Relaxed structures: amorphous Mo71B24N5

A learned potential made each cell by melting and quenching, and DFT then relaxed it at 0 K.

A cell of the glass, with its volume free (B23Mo69N5), relaxed in r2SCAN:
97
Lattice="10.8212 0 0 0 10.8212 0 0 0 10.8212" pbc="T T T"
Mo 7.158 4.97 0.135
Mo 0.547 8.078 0.175
B 9.315 4.574 0.295
Mo 2.219 5.121 0.3
Mo 2.083 10.155 0.277
Mo 1.519 2.383 0.449
Mo 3.978 0.958 0.469
Mo 6.047 7.601 0.46
B 8.511 0.737 0.821
Mo 5.574 3.119 0.898
Mo 10.629 0.414 1.308
Mo 8.504 9.179 1.28
Mo 3.238 7.541 1.402
N 6.389 9.388 1.496
Mo 6.514 0.649 1.743
Mo 0.041 4.886 1.831
Mo 8.433 2.868 1.93
B 10.058 7.418 1.961
Mo 4.998 5.532 2.129
B 1.094 7.118 2.156
Mo 4.388 9.694 2.175
Mo 3.192 3.258 2.339
Mo 8.085 6.393 2.25
B 6.934 4.503 2.484
B 4.655 1.604 2.6
Mo 0.277 9.264 2.742
Mo 2.426 0.711 3.054
Mo 0.173 2.577 3.088
Mo 8.561 0.34 3.304
Mo 2.343 5.636 3.321
Mo 6.465 8.292 3.308
Mo 6.265 2.879 3.762
B 4.38 6.858 3.793
Mo 8.885 4.568 3.94
Mo 10.681 6.675 4.018
Mo 2.432 8.264 4.131
N 3.736 10.003 4.075
B 4.033 2.128 4.211
B 8.898 2.372 4.24
B 0.459 4.476 4.244
Mo 8.897 8.476 4.233
Mo 5.52 0.279 4.313
N 1.257 10.014 4.429
Mo 6.46 5.795 4.57
Mo 10.666 0.572 4.704
Mo 4.068 4.48 4.819
B 7.128 9.768 5.109
Mo 2.06 2.783 5.23
B 3.406 6.661 5.297
Mo 4.846 8.549 5.392
Mo 3.117 0.201 5.72
Mo 7.759 1.143 5.724
Mo 0.243 8.744 5.748
Mo 10.372 3.233 5.95
Mo 1.596 5.491 6.094
Mo 7.703 3.605 6.182
Mo 9.166 6.027 6.185
Mo 4.939 2.207 6.347
B 5.635 4.389 6.292
Mo 7.162 7.835 6.389
Mo 8.946 10 6.711
B 6.885 5.572 6.77
Mo 2.658 8.043 7.021
Mo 5.935 10.475 7.112
Mo 0.435 0.94 7.159
Mo 4.625 6.199 7.156
B 10.727 4.932 7.282
N 2.21 10.482 7.416
N 0.634 7.843 7.489
B 6.852 1.798 7.673
Mo 3.5 3.995 7.887
Mo 9.137 1.925 8.105
Mo 9.531 7.938 8.3
B 7.589 0.303 8.426
Mo 6.344 4.006 8.444
B 7.53 9.267 8.356
Mo 0.939 3.456 8.497
Mo 0.952 6.221 8.743
Mo 7.215 6.554 8.741
Mo 5.388 8.239 8.704
Mo 0.908 9.553 8.679
Mo 3.81 10.208 8.692
Mo 2.465 1.46 8.8
Mo 9.161 4.624 8.773
Mo 5.014 1.791 9.041
Mo 3.01 7.606 9.663
Mo 9.305 10.373 9.712
B 0.443 0.799 9.789
B 7.862 8.466 9.922
Mo 4.589 5.409 10.011
Mo 7.385 1.995 10.091
Mo 6.316 10.194 10.234
B 3.531 3.212 10.389
B 0.077 4.633 10.352
Mo 9.849 2.471 10.596
Mo 9.238 6.765 10.672
B 4.194 9.212 10.706

A cell of the glass, with its volume free (B25Mo73N5), relaxed in r2SCAN:
103
Lattice="11.0314 0 0 0 11.0314 0 0 0 11.0314" pbc="T T T"
Mo 0.309 7.174 0.049
Mo 3.853 0.745 0.086
Mo 1.542 3.077 0.079
B 11.024 4.916 0.315
Mo 2.89 6.225 0.409
B 4.05 7.975 0.414
Mo 10.376 1.202 0.523
B 6.173 0.294 0.787
Mo 6.188 2.488 0.871
Mo 7.421 4.989 0.864
B 1.059 8.937 1.346
Mo 1.556 0.138 1.411
B 3.109 4.318 1.358
Mo 9.669 3.488 1.583
Mo 9.872 9.679 1.726
Mo 9.698 6.163 1.817
Mo 5.597 7.336 1.914
Mo 8.008 1.039 2.072
B 7.844 7.315 2.052
Mo 7.234 9.629 2.13
B 0.947 2.239 2.231
Mo 3.34 2.409 2.293
Mo 5.271 4.675 2.286
Mo 3.224 9.021 2.259
Mo 1.023 4.572 2.369
Mo 4.827 0.066 2.656
Mo 0.877 7.194 2.884
Mo 10.388 1.086 3.404
Mo 3.169 5.447 3.395
Mo 6.078 2.163 3.631
B 10.515 3.234 3.672
Mo 0.679 9.649 3.656
Mo 8.172 3.63 3.759
Mo 9.208 8.113 3.755
Mo 7.377 6.122 3.88
B 5.092 6.434 4.021
Mo 2.327 0.454 4.092
B 3.93 3.48 4.073
Mo 5.768 8.605 4.062
N 7.752 9.464 4.248
Mo 1.54 3.035 4.495
Mo 10.342 5.238 4.538
B 8.251 1.503 4.558
Mo 2.993 7.749 4.68
B 1.475 5.924 4.95
Mo 5.644 4.447 5.02
Mo 6.746 11.008 5.189
Mo 4.154 1.721 5.347
B 0.474 0.692 5.433
B 9.041 6.681 5.445
Mo 4.294 10.122 5.438
Mo 9.497 10.541 5.351
Mo 0.1 7.801 5.541
Mo 9.903 2.531 5.902
Mo 7.627 8.149 6.003
Mo 3.297 4.459 6.094
Mo 5.241 6.947 6.274
Mo 1.842 9.843 6.3
Mo 6.865 2.528 6.472
Mo 7.975 4.943 6.472
Mo 0.874 4.431 6.756
N 10.444 9.199 6.922
N 7.863 10.051 6.903
Mo 1.864 1.826 6.975
B 3.784 8.615 6.991
B 5.458 0.747 7.054
Mo 2.201 6.878 7.112
B 5.644 4.834 7.267
Mo 9.901 6.488 7.517
Mo 10.894 0.051 7.562
B 9.862 4.322 7.605
Mo 5.955 9.627 7.735
Mo 8.269 0.796 7.808
Mo 4.481 2.784 7.78
B 8.55 3.205 7.983
Mo 3.655 10.842 8.271
Mo 6.928 6.657 8.392
Mo 8.869 8.952 8.413
N 1.702 10.076 8.436
Mo 0.611 8.347 8.482
Mo 3.77 5.406 8.633
Mo 10.708 2.576 8.691
B 2.332 3.483 8.766
Mo 4.288 7.875 9.025
N 8.82 7.003 9.146
Mo 6.588 4.017 9.189
B 3.069 1.952 9.323
Mo 0.892 5.213 9.264
Mo 5.872 1.19 9.4
B 9.799 0.547 9.488
B 2.165 7.028 9.473
B 6.624 8.553 9.54
Mo 1.333 0.63 9.707
Mo 9.145 5.078 9.854
Mo 8.398 2.388 10.292
Mo 2.388 9.176 10.492
Mo 10.647 9.636 10.49
Mo 7.925 10.588 10.452
B 10.471 3.473 10.581
Mo 4.216 3.583 10.585
Mo 5.638 6.344 10.648
Mo 8.124 7.752 10.934
Mo 5.333 9.57 10.9

A cell of the glass, with its volume free (B23Mo69N5), relaxed in r2SCAN:
97
Lattice="10.8336 0 0 0 10.8336 0 0 0 10.8336" pbc="T T T"
B 7.45 5.545 0.042
Mo 6.005 7.301 0.107
Mo 8.896 7.436 0.211
Mo 4.032 0.891 0.335
Mo 5.317 4.547 0.339
B 6.164 9.64 0.403
B 5.919 2.175 0.539
B 0.725 3.65 0.575
B 10.765 8.761 0.655
B 7.688 1.453 0.793
Mo 8.427 10.182 0.791
Mo 9.455 4.834 0.947
Mo 9.85 2.258 1.332
Mo 0.622 6.569 1.253
Mo 2.913 4.668 1.474
Mo 4.283 9.126 1.524
Mo 1.973 2.053 1.56
Mo 0.271 10.791 1.697
Mo 6.076 0.479 2.097
Mo 7.151 3.222 2.133
Mo 7.332 6.005 2.323
Mo 1.687 8.606 2.306
Mo 6.968 8.615 2.446
B 5.214 4.692 2.469
Mo 4.497 6.835 2.498
Mo 9.714 8.476 2.668
Mo 0.668 4.389 2.787
B 9.681 6.071 2.814
Mo 4.48 2.658 2.86
B 2.226 6.353 2.884
Mo 2.984 0.109 3.06
Mo 8.77 0.691 3.101
B 2.429 3.212 3.461
Mo 8.997 3.869 3.746
Mo 0.566 1.835 4.009
Mo 0.534 6.885 4.271
Mo 6.229 4.639 4.389
Mo 3.074 7.995 4.399
Mo 5.325 9.806 4.351
Mo 0.244 10.111 4.443
B 4.582 1.039 4.459
Mo 6.919 1.713 4.645
Mo 3.101 5.177 4.618
Mo 8.629 6.709 4.738
N 9.772 8.49 4.733
Mo 6.007 7.393 4.875
Mo 8.023 9.69 4.918
B 5.015 2.668 4.996
Mo 0.24 4.479 5.355
Mo 2.882 2.399 5.515
N 4.89 5.693 5.494
Mo 9.39 1.988 5.59
Mo 2.784 10.574 5.637
B 1.894 6.519 6.135
B 4.218 8.8 6.072
B 0.829 2.648 6.319
Mo 8.137 4.587 6.329
N 1.052 9.748 6.372
Mo 5.255 1.048 6.74
Mo 5.115 4.014 6.717
Mo 10.071 8.806 6.768
Mo 4.163 6.756 7.095
Mo 6.084 9.279 7.126
Mo 10.649 6.3 7.194
Mo 0.432 0.654 7.286
Mo 2.196 4.54 7.331
Mo 7.634 7.085 7.273
Mo 8.277 10.7 7.275
B 4.032 9.902 7.397
N 9.288 1.614 7.625
Mo 7.382 2.613 7.7
B 3.538 2.768 7.766
B 1.76 2.438 7.905
Mo 10.298 3.414 7.903
Mo 2.099 8.865 7.943
B 1.955 6.653 7.966
Mo 3.156 0.719 8.537
B 4.173 4.674 8.623
B 5.732 7.515 8.664
B 9.251 7.688 8.707
Mo 6.331 5.395 8.779
N 1.328 10.633 9.017
Mo 9.03 5.399 9.115
Mo 5.217 2.69 9.21
Mo 7.491 8.97 9.39
Mo 4.549 9.211 9.519
Mo 10.279 9.753 9.476
Mo 0.486 7.474 9.565
Mo 6.43 0.527 9.665
Mo 9.09 1.163 9.664
Mo 0.892 5.052 9.704
Mo 3.505 6.482 9.7
Mo 2.814 3.394 9.949
Mo 0.859 1.642 9.962
B 10.114 3.404 10.164
Mo 7.697 3.286 10.268
Mo 2.081 9.788 10.725

A cell of the glass, with its volume free (B25Mo73N5), relaxed in r2SCAN:
103
Lattice="11.0532 0 0 0 11.0532 0 0 0 11.0532" pbc="T T T"
Mo 2.198 1.026 0.059
B 6.724 1.746 0.06
Mo 7.563 5.907 0.225
Mo 0.746 4.8 0.335
B 3.848 10.596 0.394
Mo 3.317 6.418 0.534
Mo 6.896 8.427 0.563
Mo 1.846 9.075 0.64
B 5.226 5.035 0.66
B 9.693 5.224 0.916
Mo 10.15 7.404 0.996
Mo 4.49 1.851 1.073
Mo 8.603 1.161 1.316
Mo 6.141 10.833 1.288
B 1.318 7.026 1.436
Mo 9.069 9.684 1.683
Mo 6.464 3.503 1.869
Mo 1.63 2.597 2.119
Mo 10.138 3.285 2.079
Mo 4.524 9.019 2.129
Mo 0.342 0.193 2.176
B 8.022 7.467 2.215
Mo 5.803 6.566 2.359
Mo 3.7 4.349 2.515
Mo 8.407 5.268 2.741
Mo 2.918 10.94 2.661
Mo 0.359 5.594 2.782
B 7.745 0.143 3.1
Mo 3.064 7.172 3.08
Mo 0.759 8.499 3.203
B 3.465 1.984 3.381
Mo 7.049 9.138 3.58
Mo 5.65 1.091 3.665
B 10.634 1.726 3.728
Mo 8.365 2.299 3.831
N 6.376 2.926 3.862
Mo 9.365 7.626 3.993
B 2.312 3.277 4.072
B 5.061 8.173 4.146
Mo 5.813 4.886 4.217
N 9.86 5.575 4.178
B 1.093 10.331 4.171
Mo 9.84 10.713 4.284
Mo 11.046 3.726 4.605
B 3.718 0.715 4.757
Mo 1.503 1.297 4.791
Mo 2.533 5.337 4.812
B 1.991 7.607 5.011
Mo 3.111 9.578 5.123
Mo 4.091 2.881 5.332
Mo 7.614 0.104 5.45
Mo 0.167 6.335 5.55
Mo 8.569 4.934 5.614
Mo 6.863 7.362 5.63
B 5.456 9.163 5.58
B 8.768 9.059 5.686
Mo 6.792 2.761 5.917
Mo 4.267 6.981 5.851
Mo 0.268 8.941 5.896
Mo 9.671 2.004 6.097
Mo 5.3 0.323 6.388
Mo 1.836 3.445 6.519
B 3.77 4.879 6.567
Mo 5.92 5.005 6.921
Mo 0.643 0.238 7.221
Mo 3.089 0.735 7.169
N 7.621 6.075 7.16
Mo 9.183 7.35 7.2
B 2.121 9.618 7.219
Mo 2.225 7.442 7.277
Mo 10.631 4.349 7.425
Mo 7.056 9.468 7.418
Mo 9.431 10.329 7.574
B 0.091 6.546 7.757
Mo 4.46 9.03 7.796
Mo 4.395 2.999 7.998
N 6.454 3.312 8.032
Mo 7.31 1.443 8.118
Mo 8.272 4.273 8.402
Mo 9.863 1.837 8.673
N 2.973 4.195 8.729
Mo 4.179 6.052 8.88
Mo 6.681 7.032 8.892
Mo 1.429 2.819 9.044
Mo 0.35 8.411 8.996
Mo 1.562 5.608 9.087
B 0.78 0.724 9.353
Mo 2.436 10.193 9.367
B 6.364 9.328 9.489
Mo 5.155 0.385 9.623
B 10.478 3.836 9.618
Mo 9.888 6.057 9.702
B 2.488 7.694 9.721
Mo 8.707 8.532 9.731
Mo 5.959 3.55 10.077
Mo 7.92 10.968 10.107
Mo 4.507 8.647 10.46
Mo 10.656 10.384 10.624
B 1.096 7.048 10.743
Mo 3.406 3.746 10.759
B 5.437 6.593 10.838
Mo 10.809 1.987 11.02
Mo 8.577 3.494 10.954

A cell of the glass, with its volume free (B23Mo69N5), relaxed in r2SCAN:
97
Lattice="10.8472 0 0 0 10.8472 0 0 0 10.8472" pbc="T T T"
B 1.045 1.551 0.082
Mo 0.537 6.137 0.131
Mo 2.55 10.101 0.132
Mo 8.376 5.844 0.194
N 5.909 8.523 0.279
Mo 10.511 10.5 0.501
B 10.232 4.36 0.564
Mo 5.473 6.478 0.582
B 0.569 8.407 0.71
Mo 5.081 0.229 0.949
Mo 2.673 7.526 0.883
B 4.528 8.79 0.954
Mo 7.143 2.534 1.307
Mo 10.141 2.261 1.472
Mo 4.552 2.926 1.495
Mo 1.585 3.671 1.523
B 8.772 4.012 1.457
Mo 9.372 7.922 1.623
Mo 8.162 0.25 2.048
Mo 2.1 1.049 1.974
B 1.641 5.81 2.124
Mo 6.917 5.002 2.226
B 0.669 7.26 2.21
B 4.325 7.628 2.253
Mo 6.522 8.833 2.286
B 10.551 0.382 2.646
N 4.121 1.196 2.577
Mo 3.806 5.205 2.626
Mo 10.144 5.273 2.691
Mo 1.005 9.424 2.714
Mo 3.8 9.781 2.942
Mo 6.003 0.938 3.385
Mo 7.922 7.043 3.697
Mo 8.489 2.99 3.758
Mo 2.62 7.364 3.773
Mo 8.859 9.534 3.814
Mo 0.588 2.226 3.869
Mo 3.255 2.567 4.026
Mo 5.277 6.997 4.007
B 2.148 0.379 4.223
Mo 1.47 4.918 4.236
B 8.392 0.876 4.444
Mo 5.69 3.938 4.352
B 7.69 4.961 4.388
Mo 10.611 7.593 4.521
B 10.399 3.875 4.687
B 4.082 8.816 4.842
Mo 10.768 10.748 4.922
Mo 6.279 9.213 5.129
Mo 2.01 9.307 5.533
Mo 4.166 0.137 5.563
Mo 6.554 1.622 5.68
Mo 3.71 5.29 5.714
Mo 9.479 5.446 5.733
B 8.437 8.042 5.669
B 7.591 3.929 5.835
B 4.28 2.688 5.905
Mo 6.692 6.334 6.034
Mo 9.577 2.222 6.129
Mo 1.684 1.252 6.345
Mo 8.372 10.431 6.33
Mo 1.364 6.704 6.392
Mo 0.943 3.812 6.657
Mo 4.383 7.984 6.749
B 10.491 0.226 7.058
Mo 5.712 3.983 7.104
Mo 10.276 8.678 7.105
N 1.616 8.638 7.337
Mo 7.409 8.285 7.769
Mo 5.981 10.457 7.839
Mo 4.562 1.707 7.918
Mo 7.583 2.347 7.87
B 9.753 3.818 7.882
Mo 3.097 10.216 8.02
Mo 3.311 4.002 8.135
B 2.057 2.229 8.24
Mo 7.838 5.232 8.241
Mo 10.463 5.9 8.411
N 8.959 7.185 8.359
Mo 5.131 6.211 8.528
Mo 2.446 6.233 8.737
Mo 8.979 0.234 8.763
Mo 0.845 0.516 8.869
Mo 1.29 8.534 9.3
Mo 4.558 8.563 9.531
B 4.453 0.082 9.642
Mo 0.739 3.476 9.682
N 6.699 5.89 9.842
Mo 5.822 3.93 9.913
Mo 9.593 8.327 9.884
Mo 6.454 1.281 9.992
Mo 8.789 3.256 10.001
B 10.266 1.58 10.144
Mo 3.161 1.932 10.171
Mo 7.531 9.679 10.638
Mo 3.295 4.921 10.715
B 8.665 1.077 10.845

A cell of the glass, with its volume free (B25Mo73N5), relaxed in r2SCAN:
103
Lattice="11.052 0 0 0 11.052 0 0 0 11.052" pbc="T T T"
Mo 9.486 0.722 0.217
Mo 2.719 6.238 0.156
B 0.389 1.725 0.625
B 9.974 2.879 0.706
B 10.525 7.21 0.697
Mo 6.79 4.752 0.796
Mo 1.347 8.291 0.987
Mo 7.455 9.352 1.008
N 7.733 0.33 1.057
N 4.019 0.539 1.1
Mo 1.069 3.836 1.067
B 3.714 8.098 1.093
Mo 3.738 3.747 1.338
Mo 7.776 2.367 1.602
Mo 0.466 10.725 1.619
Mo 5.816 0.4 1.738
B 5.625 2.768 1.84
B 9.437 6.419 1.835
B 1.59 1.719 2.05
Mo 4.736 6.028 2.029
Mo 2.998 10.195 2.141
B 2.499 5.267 2.406
Mo 7.363 6.828 2.441
Mo 9.755 8.611 2.432
Mo 9.32 4.276 2.479
Mo 0.497 6.169 2.456
Mo 5.338 8.777 2.47
Mo 10.465 1.951 2.836
Mo 8.482 0.08 3.045
Mo 3.854 1.747 3.122
Mo 2.967 7.376 3.209
B 6.157 1.951 3.315
Mo 6.347 4.223 3.49
Mo 1.649 3.38 3.657
B 10.471 10.508 3.675
Mo 0.907 8.681 4.002
Mo 1.382 0.524 4.189
Mo 7.611 8.754 4.238
N 8.42 4.43 4.281
Mo 9.643 6.399 4.287
Mo 3.694 4.776 4.356
Mo 5.778 11.042 4.461
Mo 7.943 2.319 4.616
B 5.334 8.841 4.638
Mo 5.668 6.712 4.658
Mo 3.416 9.885 4.747
N 0.329 2.24 4.837
B 9.722 8.478 4.932
Mo 10.337 3.914 5.201
Mo 1.425 5.861 5.266
B 10.776 9.912 5.346
B 7.823 10.844 5.269
Mo 9.882 0.873 5.548
Mo 5.41 2.379 5.507
B 5.373 4.529 5.786
Mo 3.158 1.284 6.048
Mo 7.555 4.817 5.999
Mo 2.979 7.824 6.294
Mo 0.121 7.813 6.542
Mo 8.123 7.237 6.574
Mo 6.076 9.04 6.633
Mo 9.036 9.61 6.776
Mo 3.331 4.043 6.926
Mo 1.089 10.441 6.958
Mo 0.737 2.106 7.076
Mo 7.128 0.746 7.166
B 9.405 5.417 7.184
Mo 5.119 6.168 7.188
Mo 8.918 3.041 7.408
Mo 3.675 10.163 7.542
Mo 0.453 4.666 7.6
Mo 6.011 3.445 7.858
N 6.549 7.44 7.968
Mo 2.333 6.245 8.284
B 2.313 1.122 8.371
B 10.731 9.403 8.398
Mo 9.377 0.531 8.461
Mo 4.603 1.381 8.462
B 5.738 10.397 8.507
Mo 10.067 7.089 8.735
B 9.568 4.685 8.822
Mo 7.553 5.763 8.915
Mo 4.514 8.061 8.884
Mo 7.363 8.907 9.111
Mo 1.697 8.658 9.194
B 2.732 10.774 9.433
Mo 2.611 3.568 9.493
Mo 0.559 0.233 9.638
Mo 11.009 2.887 9.659
B 6.492 4.104 9.822
Mo 4.627 5.204 9.773
Mo 8.307 2.989 9.951
B 1.032 5.05 10.043
Mo 6.888 0.404 10.101
B 0.63 6.782 10.364
Mo 10.15 9.192 10.554
Mo 4.488 10.092 10.634
Mo 5.416 2.468 10.677
B 2.037 10.106 10.923
Mo 2.609 1.388 11.049
Mo 9.982 5.118 11.015
Mo 8.384 7.263 11.034
Mo 5.659 7.371 11.029
